Relaxed structures from a DFT study of Si substituting for Ru at the coincidence interface of RuAl(110) with Ti-terminated TiN(111)

They can include metastable forms and reference structures, such as a clean host or a free molecule. Learned potentials proposed many of the starting structures, and made any amorphous part.

A periodic cell (Al78N63Ru77SiTi84), relaxed in r2SCAN with the first 68 atoms held:
303
Lattice="-2.9827 8.4365 0 -17.8964 -4.2182 0 0.049 0.2962 22.4024" pbc="T T T"
N -12.57 -0.913 18.349
N -15.535 -0.338 18.343
N -14.607 4.693 18.337
N -14.542 -3.151 18.364
N -17.485 -2.55 18.403
N -9.612 -1.518 18.416
N -18.515 0.248 18.357
N -7.617 0.705 18.439
N -10.617 1.309 18.4
N -13.598 1.882 18.378
N -16.556 2.457 18.387
N -19.497 3.048 18.406
N -8.658 3.514 18.415
N -11.647 4.104 18.364
N -3.623 5.074 18.389
N -6.622 5.694 18.447
N -4.571 7.875 18.431
N -4.587 0.071 18.464
N -2.596 2.283 18.455
N -5.631 2.909 18.454
N -9.627 6.313 18.472
Ti -12.896 -2.577 19.523
Ti -15.791 -1.997 19.533
Ti -11.995 2.434 19.497
Ti -0.883 2.808 19.515
Ti -14.958 3.036 19.514
Ti -12.997 5.222 19.54
Ti -4.922 6.165 19.546
Ti -7.98 -0.923 19.558
Ti -10.929 -0.317 19.562
Ti -13.887 0.222 19.587
Ti -2.849 0.608 19.623
Ti -16.855 0.752 19.596
Ti -5.904 1.201 19.615
Ti -8.972 1.828 19.593
Ti -3.946 3.429 19.582
Ti -17.883 3.623 19.553
Ti -7.011 4.033 19.61
Ti -10.038 4.619 19.611
Ti -1.94 5.539 19.564
Ti -7.95 6.827 19.589
Ti -2.895 8.449 19.572
Ru -15.34 4.634 21.64
Ru -18.453 4.808 21.649
Ru -12.335 0.42 21.672
Ru -9.36 0.365 21.673
Ru -15.378 0.53 21.69
Ru -18.414 0.641 21.697
Ru -0.652 0.641 21.748
Ru -12.19 4.625 21.726
Ru -3.452 4.836 21.716
Ru -6.486 0.363 21.788
Ru -9.165 4.659 21.817
Ru -6.302 4.822 21.774
Al -10.859 -1.746 21.929
Al -13.932 -1.593 21.899
Al -17.003 -1.483 21.92
Ru -3.638 0.549 21.852
Al -13.752 2.548 21.922
Al -10.732 2.527 21.921
Al -16.845 2.63 21.941
Al -7.798 2.546 21.99
Al -4.996 2.647 22.024
Al -2.088 2.718 21.974
Al -19.919 2.755 21.967
Al -10.791 6.669 22.092
Al -4.99 6.977 22.1
Al -7.888 6.814 22.215
Al -16.957 -3.962 1.538
Ru -15.445 -1.89 1.526
Ru -12.424 -1.945 1.524
Al -10.908 0.149 1.507
Al -16.938 0.237 1.507
Al -13.908 0.18 1.488
Ru -15.4 2.299 1.54
Al -16.918 4.426 1.487
Al -13.889 4.373 1.503
Al -2.034 4.474 1.55
Ru -9.427 -1.969 1.602
Ru -18.445 -1.852 1.585
Al -7.953 0.169 1.604
Al -2.046 0.259 1.633
Ru -12.385 2.265 1.552
Ru -9.415 2.272 1.596
Ru -6.462 2.306 1.645
Ru -3.51 2.346 1.631
Ru -18.428 2.351 1.562
Al -10.883 4.359 1.597
Al -4.967 4.445 1.632
Ru -3.51 6.589 1.642
Al -5.014 0.212 1.682
Al -7.898 4.4 1.669
Ru -9.438 6.487 1.737
Ru -6.459 6.559 1.745
Al -13.925 -1.924 3.638
Ru -15.42 0.192 3.6
Ru -12.422 0.178 3.609
Ru -18.402 4.415 3.631
Ru -15.416 4.4 3.616
Al -16.905 -1.912 3.655
Al -10.939 -1.931 3.678
Ru -18.421 0.202 3.651
Ru -9.444 0.178 3.67
Ru -0.511 0.205 3.704
Al -19.896 2.311 3.732
Al -16.918 2.3 3.659
Al -13.916 2.292 3.652
Al -10.928 2.291 3.699
Al -7.96 2.3 3.749
Al -2.018 2.311 3.739
Ru -12.428 4.392 3.662
Ru -9.442 4.402 3.734
Ru -3.488 4.427 3.724
Ru -6.471 0.19 3.754
Ru -3.496 0.205 3.768
Al -4.977 2.312 3.776
Ru -6.454 4.421 3.767
Al -10.952 6.511 3.781
Al -4.966 6.532 3.829
Al -7.954 6.524 3.851
Al -16.907 0.169 5.701
Al -13.933 0.183 5.672
Al -10.939 0.201 5.72
Al -16.907 4.388 5.733
Al -13.932 4.41 5.744
Ru -18.355 -1.956 5.772
Ru -15.406 -1.946 5.753
Ru -12.43 -1.921 5.758
Ru -9.465 -1.905 5.83
Al -7.971 0.206 5.825
Ru -18.394 2.259 5.807
Ru -15.426 2.289 5.756
Ru -12.449 2.311 5.772
Ru -9.465 2.325 5.836
Al -19.865 4.367 5.777
Al -10.963 4.425 5.806
Al -1.996 4.368 5.821
Al -4.971 0.2 5.907
Al -1.989 0.175 5.859
Ru -6.493 2.312 5.867
Ru -3.492 2.286 5.885
Al -7.973 4.432 5.862
Al -4.969 4.4 5.891
Ru -9.47 6.541 5.906
Ru -6.465 6.539 5.941
Ru -3.465 6.468 5.896
Al -13.888 -1.946 7.83
Ru -15.424 0.137 7.78
Ru -12.451 0.221 7.767
Al -1.831 2.243 7.831
Al -13.985 2.306 7.846
Al -16.849 -2.006 7.889
Al -10.951 -1.896 7.9
Ru -18.347 0.112 7.885
Ru -0.449 0.096 7.936
Ru -9.492 0.244 7.887
Al -16.9 2.265 7.887
Al -11.01 2.357 7.902
Ru -18.369 4.35 7.887
Ru -15.418 4.405 7.862
Ru -12.476 4.439 7.908
Ru -6.499 0.227 8.001
Al -19.848 2.201 7.974
Al -8.026 2.343 7.984
Al -5.079 2.296 7.981
Ru -6.51 4.42 7.999
Ru -9.507 4.458 7.961
Al -4.955 6.459 8.016
Al -10.992 6.563 7.998
Al -7.972 6.57 8.03
Ru -3.433 0.295 8.13
Ru -3.458 4.253 8.079
Al -13.943 0.182 9.698
Al -16.827 0.001 9.847
Al -11.057 0.331 9.802
Al -16.815 4.364 9.895
Al -14.029 4.457 9.918
Al -1.728 -0.085 10.042
Al -5.029 0.204 10.048
Al -8.061 0.305 9.969
Al -19.741 4.272 9.95
Al -1.775 4.331 9.976
Al -5.128 4.406 10.021
Al -11.118 4.483 9.996
Al -8.121 4.491 10.023
Ru -15.215 -1.995 10.064
Ru -12.369 -1.8 10.114
Si -3.115 2.16 10.064
Ru -12.674 2.342 10.092
Ru -18.28 -2.102 10.151
Ru -9.509 -1.794 10.232
Ru -18.334 2.211 10.18
Ru -15.522 2.175 10.15
Ru -9.684 2.38 10.177
Ru -3.401 6.269 10.231
Ru -6.486 6.546 10.229
Ru -9.529 6.595 10.24
Ru -6.649 2.37 10.282
Ti -12.958 -2.576 12.304
Ti -15.994 -1.984 12.296
Ti -13.891 0.239 12.322
Ti -11.803 2.445 12.302
Ti -14.827 3.026 12.304
Ti -3.933 3.442 12.333
Ti -17.903 3.642 12.341
Ti -12.875 5.236 12.319
Ti -4.98 6.295 12.322
Ti -7.952 6.845 12.324
Ti -7.932 -1.062 12.358
Ti -10.874 -0.443 12.355
Ti -3.047 0.623 12.356
Ti -16.913 0.905 12.376
Ti -5.992 1.206 12.408
Ti -8.845 1.853 12.364
Ti -1.036 2.855 12.364
Ti -6.876 4.033 12.419
Ti -9.85 4.631 12.42
Ti -1.999 5.73 12.355
Ti -3.055 8.47 12.407
N -12.212 0.749 13.441
N -16.263 -3.654 13.468
N -11.242 -2.077 13.474
N -14.271 -1.443 13.452
N -17.264 -0.814 13.484
N -9.244 0.148 13.493
N -1.362 1.177 13.511
N -15.215 1.37 13.473
N -4.315 1.778 13.508
N -18.216 1.99 13.529
N -13.182 3.546 13.497
N -2.333 4.013 13.518
N -16.21 4.154 13.459
N -5.268 4.594 13.519
N -8.237 5.181 13.535
N -11.223 5.752 13.516
N -6.287 -0.462 13.563
N -7.237 2.376 13.592
N -10.193 2.96 13.552
N -3.323 6.811 13.556
N -6.299 7.406 13.554
Ti -14.593 -3.131 14.646
Ti -17.561 -2.516 14.691
Ti -9.577 -1.539 14.7
Ti -12.575 -0.926 14.673
Ti -15.573 -0.314 14.671
Ti -18.571 0.306 14.704
Ti -7.619 0.683 14.746
Ti -10.568 1.281 14.689
Ti -13.543 1.867 14.656
Ti -2.653 2.298 14.713
Ti -16.534 2.5 14.68
Ti -5.589 2.894 14.746
Ti -19.526 3.119 14.715
Ti -11.569 4.1 14.724
Ti -14.568 4.705 14.67
Ti -3.635 5.125 14.698
Ti -6.618 5.719 14.731
Ti -9.571 6.304 14.731
Ti -4.636 7.936 14.743
Ti -4.631 0.102 14.751
Ti -8.57 3.506 14.767
N -12.906 -2.602 15.907
N -15.885 -2 15.924
N -10.922 -0.387 15.933
N -13.903 0.21 15.91
N -16.882 0.81 15.929
N -11.913 2.418 15.933
N -14.893 3.018 15.916
N -17.875 3.628 15.934
N -12.911 5.239 15.936
N -7.934 -0.987 15.979
N -2.972 0.628 15.987
N -5.946 1.229 16.004
N -8.93 1.825 15.979
N -0.982 2.824 15.952
N -3.96 3.431 15.976
N -6.938 4.046 15.996
N -9.925 4.647 15.981
N -1.972 5.641 15.961
N -4.954 6.251 15.984
N -7.93 6.854 16
N -2.966 8.454 15.96
Ti -14.214 -1.464 17.145
Ti -13.266 3.559 17.15
Ti -11.239 -2.056 17.171
Ti -17.205 -0.874 17.17
Ti -6.279 -0.449 17.237
Ti -9.281 0.166 17.214
Ti -12.26 0.761 17.183
Ti -1.291 1.14 17.226
Ti -15.222 1.346 17.189
Ti -18.195 1.923 17.201
Ti -7.27 2.359 17.239
Ti -10.272 2.963 17.189
Ti -2.312 3.943 17.208
Ti -16.231 4.164 17.155
Ti -5.303 4.567 17.234
Ti -19.193 4.759 17.196
Ti -11.268 5.783 17.223
Ti -3.271 6.756 17.217
Ti -6.267 7.38 17.243
Ti -4.268 1.753 17.272
Ti -8.297 5.195 17.262

A periodic cell (Al78N63Ru77SiTi84), relaxed in r2SCAN with the first 68 atoms held:
303
Lattice="-2.9827 8.4365 0 -17.8964 -4.2182 0 0.049 0.2962 22.4024" pbc="T T T"
N -12.57 -0.913 18.349
N -15.535 -0.338 18.343
N -14.607 4.693 18.337
N -14.542 -3.151 18.364
N -17.485 -2.55 18.403
N -9.612 -1.518 18.416
N -18.515 0.248 18.357
N -7.617 0.705 18.439
N -10.617 1.309 18.4
N -13.598 1.882 18.378
N -16.556 2.457 18.387
N -19.497 3.048 18.406
N -8.658 3.514 18.415
N -11.647 4.104 18.364
N -3.623 5.074 18.389
N -6.622 5.694 18.447
N -4.571 7.875 18.431
N -4.587 0.071 18.464
N -2.596 2.283 18.455
N -5.631 2.909 18.454
N -9.627 6.313 18.472
Ti -12.896 -2.577 19.523
Ti -15.791 -1.997 19.533
Ti -11.995 2.434 19.497
Ti -0.883 2.808 19.515
Ti -14.958 3.036 19.514
Ti -12.997 5.222 19.54
Ti -4.922 6.165 19.546
Ti -7.98 -0.923 19.558
Ti -10.929 -0.317 19.562
Ti -13.887 0.222 19.587
Ti -2.849 0.608 19.623
Ti -16.855 0.752 19.596
Ti -5.904 1.201 19.615
Ti -8.972 1.828 19.593
Ti -3.946 3.429 19.582
Ti -17.883 3.623 19.553
Ti -7.011 4.033 19.61
Ti -10.038 4.619 19.611
Ti -1.94 5.539 19.564
Ti -7.95 6.827 19.589
Ti -2.895 8.449 19.572
Ru -15.34 4.634 21.64
Ru -18.453 4.808 21.649
Ru -12.335 0.42 21.672
Ru -9.36 0.365 21.673
Ru -15.378 0.53 21.69
Ru -18.414 0.641 21.697
Ru -0.652 0.641 21.748
Ru -12.19 4.625 21.726
Ru -3.452 4.836 21.716
Ru -6.486 0.363 21.788
Ru -9.165 4.659 21.817
Ru -6.302 4.822 21.774
Al -10.859 -1.746 21.929
Al -13.932 -1.593 21.899
Al -17.003 -1.483 21.92
Ru -3.638 0.549 21.852
Al -13.752 2.548 21.922
Al -10.732 2.527 21.921
Al -16.845 2.63 21.941
Al -7.798 2.546 21.99
Al -4.996 2.647 22.024
Al -2.088 2.718 21.974
Al -19.919 2.755 21.967
Al -10.791 6.669 22.092
Al -4.99 6.977 22.1
Al -7.888 6.814 22.215
Al -16.958 -3.951 1.534
Ru -15.451 -1.88 1.531
Ru -12.427 -1.94 1.525
Al -13.903 0.189 1.48
Al -10.916 0.152 1.499
Al -16.96 0.25 1.478
Ru -15.402 2.312 1.542
Al -16.917 4.435 1.495
Al -13.889 4.38 1.514
Al -2.036 4.484 1.543
Ru -9.431 -1.969 1.604
Ru -18.45 -1.843 1.585
Al -7.942 0.17 1.571
Al -2.051 0.268 1.621
Ru -12.387 2.275 1.554
Ru -9.417 2.278 1.599
Ru -6.463 2.312 1.645
Ru -18.432 2.365 1.56
Ru -3.513 2.355 1.633
Al -10.893 4.365 1.609
Al -4.969 4.452 1.621
Ru -3.512 6.599 1.639
Al -5.017 0.218 1.678
Al -7.907 4.403 1.666
Ru -9.439 6.49 1.735
Ru -6.463 6.565 1.741
Ru -15.469 0.209 3.544
Al -13.925 -1.907 3.647
Ru -18.429 0.227 3.643
Ru -12.425 0.193 3.608
Ru -9.406 0.19 3.616
Ru -18.411 4.442 3.632
Ru -15.413 4.429 3.636
Al -16.938 -1.898 3.675
Al -10.94 -1.919 3.693
Ru -6.478 0.199 3.746
Ru -0.523 0.227 3.691
Al -19.899 2.338 3.724
Al -16.925 2.337 3.667
Al -13.922 2.308 3.668
Al -10.935 2.303 3.713
Al -2.016 2.33 3.742
Ru -12.44 4.389 3.689
Ru -9.446 4.407 3.737
Ru -3.492 4.444 3.712
Ru -3.5 0.221 3.756
Al -7.949 2.319 3.763
Al -4.984 2.323 3.78
Ru -6.454 4.432 3.752
Al -10.957 6.504 3.785
Al -7.963 6.532 3.84
Al -4.97 6.548 3.81
Al -14.058 0.202 5.517
Al -10.82 0.213 5.577
Al -16.924 0.201 5.698
Al -16.907 4.436 5.733
Ru -18.404 -1.92 5.819
Ru -15.427 -1.916 5.755
Al -7.975 0.217 5.826
Al -1.992 0.2 5.84
Ru -18.408 2.303 5.806
Ru -15.436 2.322 5.776
Ru -9.458 2.335 5.85
Al -19.894 4.413 5.764
Al -13.938 4.427 5.772
Al -10.978 4.414 5.813
Al -7.968 4.436 5.849
Al -1.995 4.41 5.798
Ru -9.466 -1.897 5.853
Ru -12.432 -1.777 5.867
Al -4.991 0.209 5.875
Ru -12.452 2.192 5.895
Ru -6.474 2.323 5.895
Ru -3.49 2.305 5.88
Al -4.975 4.42 5.86
Ru -9.473 6.544 5.903
Ru -6.468 6.536 5.908
Ru -3.477 6.519 5.869
Si -12.452 0.219 7.479
Al -13.972 -1.988 7.839
Ru -15.333 0.187 7.763
Al -16.861 -1.956 7.886
Al -10.907 -1.957 7.943
Ru -18.359 0.146 7.877
Ru -0.47 0.148 7.928
Ru -9.602 0.258 7.898
Al -16.921 2.287 7.891
Al -14.033 2.422 7.89
Al -10.95 2.444 7.934
Ru -18.406 4.365 7.873
Ru -12.467 4.429 7.944
Ru -15.449 4.468 7.89
Ru -6.518 0.245 7.99
Ru -3.47 0.193 7.986
Al -19.868 2.244 7.971
Al -4.985 2.307 8.026
Al -1.951 2.263 7.979
Al -8.019 2.359 8.005
Ru -6.498 4.436 7.975
Ru -3.465 4.378 7.959
Ru -9.492 4.497 7.954
Al -4.96 6.498 8.009
Al -10.998 6.592 8.007
Al -7.981 6.573 8.023
Al -13.92 0.258 9.702
Al -16.821 0.076 9.803
Al -11.101 0.38 9.84
Al -19.758 4.321 9.945
Al -1.918 4.284 9.945
Al -16.886 4.371 9.891
Ru -15.215 -1.928 10.045
Al -1.853 0.092 9.998
Al -4.936 0.204 10.016
Al -8.047 0.345 9.971
Al -5.011 4.406 9.977
Al -14.062 4.508 9.954
Al -11.078 4.545 10.003
Al -8.099 4.493 10.001
Ru -12.422 -1.742 10.121
Ru -15.511 2.232 10.124
Ru -12.655 2.412 10.145
Ru -18.198 -2.026 10.165
Ru -9.533 -1.762 10.242
Ru -18.386 2.197 10.195
Ru -9.679 2.401 10.175
Ru -3.43 6.394 10.222
Ru -6.47 6.515 10.229
Ru -9.518 6.636 10.244
Ru -3.393 2.238 10.269
Ru -6.527 2.395 10.272
Ti -12.916 -2.592 12.267
Ti -15.999 -1.989 12.293
Ti -13.88 0.228 12.326
Ti -11.803 2.443 12.318
Ti -1.041 2.823 12.341
Ti -14.826 3.024 12.321
Ti -17.886 3.623 12.339
Ti -12.857 5.237 12.34
Ti -1.998 5.734 12.347
Ti -4.981 6.303 12.32
Ti -7.946 6.835 12.332
Ti -7.912 -1.06 12.357
Ti -10.854 -0.448 12.366
Ti -3.062 0.617 12.383
Ti -16.912 0.887 12.365
Ti -5.954 1.203 12.394
Ti -8.837 1.839 12.376
Ti -3.951 3.434 12.363
Ti -6.877 4.024 12.405
Ti -9.839 4.624 12.429
Ti -3.057 8.465 12.402
N -14.253 -1.46 13.44
N -12.206 0.743 13.446
N -11.23 -2.082 13.477
N -17.262 -0.821 13.481
N -9.234 0.143 13.502
N -1.367 1.169 13.512
N -15.21 1.357 13.47
N -18.212 1.978 13.525
N -13.179 3.544 13.501
N -2.336 4.008 13.507
N -16.203 4.149 13.463
N -5.278 4.599 13.53
N -19.236 4.773 13.458
N -8.234 5.176 13.541
N -11.213 5.751 13.522
N -6.281 -0.465 13.567
N -4.308 1.772 13.553
N -7.227 2.366 13.58
N -10.185 2.955 13.556
N -3.32 6.807 13.559
N -6.301 7.394 13.574
Ti -14.581 -3.134 14.638
Ti -17.56 -2.522 14.686
Ti -9.567 -1.538 14.705
Ti -12.57 -0.932 14.667
Ti -15.57 -0.321 14.668
Ti -18.564 0.299 14.699
Ti -7.611 0.68 14.745
Ti -10.564 1.279 14.695
Ti -13.54 1.862 14.661
Ti -2.641 2.297 14.722
Ti -16.531 2.484 14.678
Ti -19.522 3.115 14.707
Ti -11.562 4.096 14.732
Ti -14.567 4.703 14.681
Ti -3.638 5.134 14.717
Ti -6.612 5.711 14.727
Ti -9.573 6.299 14.736
Ti -4.63 7.932 14.748
Ti -4.64 0.086 14.771
Ti -5.603 2.895 14.761
Ti -8.567 3.501 14.769
N -12.905 -2.604 15.907
N -15.88 -2.006 15.919
N -10.92 -0.39 15.935
N -13.9 0.205 15.909
N -16.878 0.805 15.927
N -11.911 2.415 15.936
N -14.894 3.013 15.916
N -17.871 3.625 15.93
N -12.907 5.237 15.938
N -7.93 -0.987 15.984
N -2.969 0.624 15.994
N -5.946 1.226 16.009
N -8.926 1.822 15.981
N -0.974 2.822 15.954
N -3.961 3.431 15.984
N -6.94 4.044 16.002
N -9.923 4.643 15.983
N -1.968 5.637 15.957
N -4.955 6.25 15.989
N -7.932 6.851 16.008
N -2.962 8.451 15.96
Ti -14.211 -1.467 17.142
Ti -11.239 -2.057 17.171
Ti -17.204 -0.876 17.166
Ti -6.281 -0.449 17.242
Ti -9.279 0.165 17.216
Ti -12.259 0.759 17.183
Ti -1.29 1.14 17.228
Ti -15.221 1.345 17.19
Ti -18.197 1.921 17.198
Ti -7.269 2.356 17.242
Ti -10.271 2.963 17.191
Ti -13.265 3.557 17.151
Ti -2.312 3.941 17.208
Ti -16.231 4.162 17.155
Ti -5.303 4.565 17.238
Ti -19.193 4.759 17.194
Ti -11.268 5.781 17.225
Ti -3.268 6.755 17.213
Ti -6.264 7.378 17.247
Ti -4.266 1.754 17.272
Ti -8.295 5.194 17.26

A periodic cell (Al78N63Ru77SiTi84), relaxed in r2SCAN with the first 68 atoms held:
303
Lattice="-2.9827 8.4365 0 -17.8964 -4.2182 0 0.049 0.2962 22.4024" pbc="T T T"
N -12.57 -0.913 18.349
N -15.535 -0.338 18.343
N -14.607 4.693 18.337
N -14.542 -3.151 18.364
N -17.485 -2.55 18.403
N -9.612 -1.518 18.416
N -18.515 0.248 18.357
N -7.617 0.705 18.439
N -10.617 1.309 18.4
N -13.598 1.882 18.378
N -16.556 2.457 18.387
N -19.497 3.048 18.406
N -8.658 3.514 18.415
N -11.647 4.104 18.364
N -3.623 5.074 18.389
N -6.622 5.694 18.447
N -4.571 7.875 18.431
N -4.587 0.071 18.464
N -2.596 2.283 18.455
N -5.631 2.909 18.454
N -9.627 6.313 18.472
Ti -12.896 -2.577 19.523
Ti -15.791 -1.997 19.533
Ti -11.995 2.434 19.497
Ti -0.883 2.808 19.515
Ti -14.958 3.036 19.514
Ti -12.997 5.222 19.54
Ti -4.922 6.165 19.546
Ti -7.98 -0.923 19.558
Ti -10.929 -0.317 19.562
Ti -13.887 0.222 19.587
Ti -2.849 0.608 19.623
Ti -16.855 0.752 19.596
Ti -5.904 1.201 19.615
Ti -8.972 1.828 19.593
Ti -3.946 3.429 19.582
Ti -17.883 3.623 19.553
Ti -7.011 4.033 19.61
Ti -10.038 4.619 19.611
Ti -1.94 5.539 19.564
Ti -7.95 6.827 19.589
Ti -2.895 8.449 19.572
Ru -15.34 4.634 21.64
Ru -18.453 4.808 21.649
Ru -12.335 0.42 21.672
Ru -9.36 0.365 21.673
Ru -15.378 0.53 21.69
Ru -18.414 0.641 21.697
Ru -0.652 0.641 21.748
Ru -12.19 4.625 21.726
Ru -3.452 4.836 21.716
Ru -6.486 0.363 21.788
Ru -9.165 4.659 21.817
Ru -6.302 4.822 21.774
Al -10.859 -1.746 21.929
Al -13.932 -1.593 21.899
Al -17.003 -1.483 21.92
Ru -3.638 0.549 21.852
Al -13.752 2.548 21.922
Al -10.732 2.527 21.921
Al -16.845 2.63 21.941
Al -7.798 2.546 21.99
Al -4.996 2.647 22.024
Al -2.088 2.718 21.974
Al -19.919 2.755 21.967
Al -10.791 6.669 22.092
Al -4.99 6.977 22.1
Al -7.888 6.814 22.215
Al -16.973 -3.939 1.525
Ru -15.462 -1.864 1.518
Ru -12.436 -1.92 1.519
Al -13.925 0.201 1.491
Al -10.922 0.169 1.511
Al -16.954 0.26 1.502
Ru -15.411 2.326 1.534
Al -16.932 4.447 1.486
Al -13.903 4.394 1.508
Al -2.054 4.496 1.538
Ru -9.439 -1.948 1.599
Ru -18.466 -1.826 1.569
Al -7.976 0.186 1.607
Al -2.073 0.28 1.614
Ru -12.399 2.286 1.558
Ru -9.432 2.291 1.604
Ru -6.485 2.324 1.647
Ru -18.443 2.375 1.551
Ru -3.54 2.367 1.62
Al -10.904 4.377 1.607
Al -4.994 4.464 1.622
Ru -3.529 6.611 1.635
Al -5.046 0.227 1.675
Al -7.926 4.416 1.672
Ru -9.46 6.504 1.739
Ru -6.481 6.576 1.74
Al -16.959 -1.863 3.634
Al -13.955 -1.876 3.614
Ru -15.458 0.243 3.595
Ru -12.449 0.225 3.614
Ru -18.46 0.252 3.631
Al -16.949 2.351 3.65
Ru -15.443 4.445 3.617
Ru -18.438 4.458 3.617
Al -10.951 -1.89 3.659
Ru -9.476 0.219 3.685
Ru -3.54 0.238 3.747
Ru -0.554 0.251 3.674
Al -13.95 2.335 3.66
Al -10.957 2.331 3.714
Al -19.933 2.361 3.715
Al -2.075 2.356 3.691
Ru -12.462 4.429 3.676
Ru -9.479 4.435 3.747
Ru -3.533 4.469 3.702
Ru -6.517 0.221 3.757
Al -7.99 2.333 3.772
Al -5.021 2.343 3.779
Ru -6.494 4.448 3.761
Al -10.994 6.546 3.793
Al -7.997 6.555 3.843
Al -5.008 6.57 3.807
Ru -18.498 -1.883 5.723
Ru -15.467 -1.872 5.692
Ru -12.44 -1.853 5.709
Al -16.98 0.239 5.688
Al -13.981 0.251 5.665
Al -19.936 4.451 5.744
Al -16.952 4.465 5.724
Al -2.048 0.218 5.821
Al -10.979 0.268 5.751
Ru -18.448 2.356 5.791
Ru -15.486 2.351 5.759
Ru -12.495 2.375 5.785
Al -13.988 4.462 5.77
Al -11.017 4.476 5.83
Al -2.055 4.459 5.776
Ru -9.525 -1.851 5.856
Al -5.028 0.237 5.878
Al -8.026 0.25 5.856
Ru -6.523 2.349 5.903
Ru -3.534 2.334 5.87
Ru -9.51 2.372 5.862
Al -5.017 4.448 5.861
Al -8.021 4.463 5.869
Ru -9.52 6.577 5.912
Ru -6.518 6.556 5.911
Ru -3.525 6.555 5.858
Al -17.046 -1.882 7.65
Al -13.9 -1.836 7.644
Ru -15.5 0.172 7.794
Ru -12.539 0.317 7.789
Al -14.059 2.417 7.849
Ru -18.455 0.212 7.853
Ru -0.528 0.199 7.905
Ru -9.568 0.298 7.948
Al -19.915 2.321 7.935
Al -16.993 2.368 7.873
Al -11.071 2.43 7.935
Ru -15.523 4.498 7.903
Ru -12.557 4.536 7.946
Ru -18.457 4.557 7.909
Al -11.074 -1.805 7.953
Ru -3.505 0.218 7.983
Ru -6.539 0.268 8.005
Al -5.01 2.332 8.029
Al -1.99 2.303 7.956
Al -8.062 2.383 8.022
Ru -3.514 4.411 7.959
Ru -9.565 4.506 7.98
Ru -6.548 4.454 7.983
Al -5.009 6.523 8.003
Al -11.057 6.631 8.021
Al -8.031 6.584 8.031
Si -15.451 -1.851 9.612
Al -14.067 0.432 9.721
Al -16.985 0.289 9.779
Al -11.23 0.384 9.86
Al -19.884 4.283 9.909
Al -1.951 4.324 9.947
Al -16.967 4.417 9.928
Al -1.87 0.132 9.991
Al -4.954 0.221 10.02
Al -8.074 0.364 9.995
Al -5.048 4.418 9.978
Al -8.139 4.502 10.011
Al -14.159 4.621 9.981
Al -11.152 4.567 10.015
Ru -18.002 -1.945 10.112
Ru -12.895 -1.705 10.106
Ru -15.605 2.319 10.147
Ru -12.733 2.501 10.119
Ru -18.482 2.31 10.196
Ru -9.715 2.412 10.206
Ru -3.489 6.413 10.204
Ru -6.508 6.531 10.229
Ru -9.677 -1.692 10.271
Ru -3.354 2.253 10.256
Ru -6.535 2.406 10.282
Ru -9.582 6.651 10.258
Ti -12.835 -2.639 12.328
Ti -15.884 -2.027 12.261
Ti -13.807 0.231 12.35
Ti -11.772 2.425 12.306
Ti -1 2.805 12.321
Ti -14.783 3.002 12.317
Ti -12.821 5.191 12.349
Ti -4.97 6.295 12.317
Ti -7.934 6.832 12.337
Ti -7.886 -1.069 12.37
Ti -10.79 -0.461 12.369
Ti -3.052 0.612 12.388
Ti -16.874 0.857 12.375
Ti -5.948 1.203 12.402
Ti -8.824 1.842 12.383
Ti -3.93 3.434 12.358
Ti -17.839 3.568 12.374
Ti -6.869 4.024 12.405
Ti -9.826 4.613 12.43
Ti -1.98 5.707 12.364
Ti -3.005 8.446 12.395
N -14.198 -1.481 13.428
N -19.189 4.76 13.438
N -11.191 -2.097 13.489
N -17.207 -0.863 13.452
N -9.21 0.142 13.516
N -12.173 0.732 13.46
N -1.338 1.157 13.492
N -15.177 1.336 13.475
N -4.295 1.77 13.548
N -18.188 1.949 13.536
N -13.151 3.529 13.525
N -2.309 3.988 13.503
N -16.162 4.116 13.488
N -5.264 4.594 13.528
N -8.224 5.175 13.546
N -11.197 5.743 13.528
N -6.271 -0.465 13.573
N -7.214 2.365 13.587
N -10.172 2.948 13.564
N -3.299 6.794 13.552
N -6.287 7.391 13.572
Ti -14.56 -3.149 14.654
Ti -17.527 -2.537 14.666
Ti -9.552 -1.549 14.708
Ti -12.549 -0.946 14.676
Ti -15.541 -0.352 14.651
Ti -18.538 0.273 14.695
Ti -10.555 1.273 14.702
Ti -13.516 1.853 14.676
Ti -2.617 2.29 14.709
Ti -16.504 2.46 14.69
Ti -19.5 3.104 14.707
Ti -11.539 4.088 14.737
Ti -14.541 4.683 14.699
Ti -3.621 5.124 14.718
Ti -6.597 5.711 14.727
Ti -9.561 6.294 14.739
Ti -4.609 7.928 14.74
Ti -4.627 0.083 14.774
Ti -7.6 0.679 14.752
Ti -5.588 2.893 14.76
Ti -8.552 3.5 14.773
N -12.889 -2.614 15.913
N -15.865 -2.018 15.912
N -10.905 -0.394 15.942
N -13.885 0.194 15.912
N -16.862 0.787 15.925
N -11.898 2.41 15.944
N -0.956 2.807 15.946
N -14.879 3.001 15.924
N -17.857 3.614 15.934
N -12.892 5.232 15.946
N -7.919 -0.989 15.989
N -2.957 0.62 15.99
N -5.936 1.225 16.011
N -8.915 1.821 15.986
N -3.948 3.426 15.981
N -6.93 4.042 16.003
N -9.911 4.641 15.989
N -1.952 5.625 15.952
N -4.943 6.246 15.985
N -7.922 6.85 16.009
N -2.948 8.444 15.955
Ti -14.204 -1.47 17.147
Ti -11.234 -2.058 17.176
Ti -17.197 -0.881 17.164
Ti -6.274 -0.449 17.245
Ti -9.273 0.164 17.219
Ti -12.253 0.755 17.188
Ti -1.284 1.138 17.225
Ti -15.216 1.338 17.191
Ti -18.193 1.917 17.199
Ti -7.263 2.356 17.245
Ti -10.265 2.961 17.193
Ti -13.258 3.554 17.154
Ti -2.307 3.938 17.207
Ti -16.226 4.157 17.16
Ti -5.299 4.565 17.237
Ti -19.19 4.754 17.194
Ti -11.262 5.781 17.228
Ti -3.265 6.752 17.212
Ti -6.257 7.377 17.247
Ti -4.26 1.754 17.27
Ti -8.291 5.194 17.26
